Relaxed structures: Fm-3m NaI(110) on Pnma SnSe(100)

2 cells of NaI(110) on 3 of SnSe(100), with [1-10] along [001]; the film is strained by +2.1% and −3.3% in the plane and +0.1% along its normal. The learned potential PET-MAD placed the film on the substrate, for up to three pairs of terminations. DFT then relaxed up to 6 Å on each side of the interface, with the rest of the substrate held and the rest of the film rigid, and the same atoms of each slab alone.

The interface (16 I, 16 Na, 24 Se and 24 Sn atoms), relaxed in r2SCAN+rVV10:
80
Lattice="0 4.6081 0 -12.3366 0 0 0 0 53.76" pbc="T T F"
Sn -9.268 4.126 7.271
Sn -5.156 4.126 7.271
Sn -1.044 4.126 7.271
Se -11.324 2.27 7.577
Se -7.212 2.27 7.577
Se -3.1 2.27 7.577
Se -9.27 4.575 9.974
Se -5.158 4.575 9.974
Se -1.046 4.575 9.974
Sn -11.327 1.81 10.276
Sn -7.215 1.81 10.276
Sn -3.103 1.81 10.276
Sn -9.252 2.869 13.035
Sn -5.14 2.869 13.035
Sn -1.028 2.869 13.035
Se -11.309 0.089 13.371
Se -7.196 0.089 13.371
Se -3.084 0.089 13.371
Se -9.252 2.393 15.76
Se -5.14 2.393 15.76
Se -1.028 2.393 15.76
Sn -11.309 0.565 16.096
Sn -7.196 0.565 16.096
Sn -3.084 0.565 16.096
Sn -9.252 4.043 18.778
Sn -5.14 4.043 18.778
Sn -1.028 4.043 18.778
Se -11.309 2.216 19.114
Se -7.196 2.216 19.114
Se -3.084 2.216 19.114
Se -9.252 4.519 21.503
Se -5.14 4.519 21.503
Se -1.028 4.519 21.503
Sn -11.309 1.739 21.839
Sn -7.196 1.739 21.839
Sn -3.084 1.739 21.839
Sn -5.154 2.804 24.508
Sn -0.989 2.803 24.514
Sn -9.24 2.809 24.702
Se -11.288 0.04 24.938
Se -7.191 0.04 24.936
Se -3.071 0.016 24.866
Se -5.088 2.343 27.184
Se -1.049 2.341 27.192
Sn -3.07 0.483 27.517
Se -9.234 2.327 27.461
Sn -7.105 0.49 27.646
Sn -11.363 0.491 27.651
Na -9.199 2.609 30.658
I -12.284 2.511 30.759
I -6.112 2.512 30.761
Na -3.03 2.62 30.812
Na -12.271 0.228 32.913
Na -6.119 0.228 32.912
I -9.195 0.267 32.868
I -3.026 0.276 32.951
I -12.274 2.554 35.209
Na -9.193 2.564 35.167
I -6.112 2.554 35.209
Na -3.024 2.568 35.218
Na -12.276 0.255 37.453
I -9.192 0.255 37.453
Na -6.108 0.255 37.453
I -3.024 0.255 37.453
I -12.276 2.559 39.712
Na -9.192 2.559 39.712
I -6.108 2.559 39.712
Na -3.024 2.559 39.712
Na -12.276 0.255 41.971
I -9.192 0.255 41.971
Na -6.108 0.255 41.971
I -3.024 0.255 41.971
I -12.276 2.56 44.171
I -6.108 2.56 44.171
Na -9.191 2.561 44.332
Na -3.023 2.561 44.332
Na -12.28 0.258 46.212
Na -6.112 0.258 46.212
I -9.195 0.253 46.529
I -3.026 0.253 46.529

The strained slab of Fm-3m NaI(110) alone (16 I and 16 Na atoms), relaxed in r2SCAN+rVV10:
32
Lattice="0 4.6081 0 -12.3366 0 0 0 0 30.24" pbc="T T F"
I -12.277 2.539 7.181
I -6.104 2.55 7.171
Na -3.026 2.546 7.53
Na -9.192 2.561 7.515
Na -12.275 0.24 9.349
Na -6.106 0.244 9.346
I -3.022 0.242 9.573
I -9.19 0.252 9.561
I -12.273 2.559 11.729
I -6.106 2.55 11.723
Na -9.188 2.561 11.801
Na -3.021 2.567 11.801
Na -12.273 0.256 13.993
I -9.189 0.256 13.993
Na -6.104 0.256 13.993
I -3.02 0.256 13.993
I -12.273 2.56 16.252
Na -9.189 2.56 16.252
I -6.104 2.56 16.252
Na -3.02 2.56 16.252
Na -12.273 0.256 18.511
I -9.189 0.256 18.511
Na -6.104 0.256 18.511
I -3.02 0.256 18.511
I -12.272 2.561 20.711
I -6.104 2.561 20.711
Na -9.187 2.562 20.872
Na -3.019 2.562 20.872
Na -12.276 0.259 22.752
Na -6.108 0.259 22.752
I -9.191 0.254 23.069
I -3.023 0.254 23.069
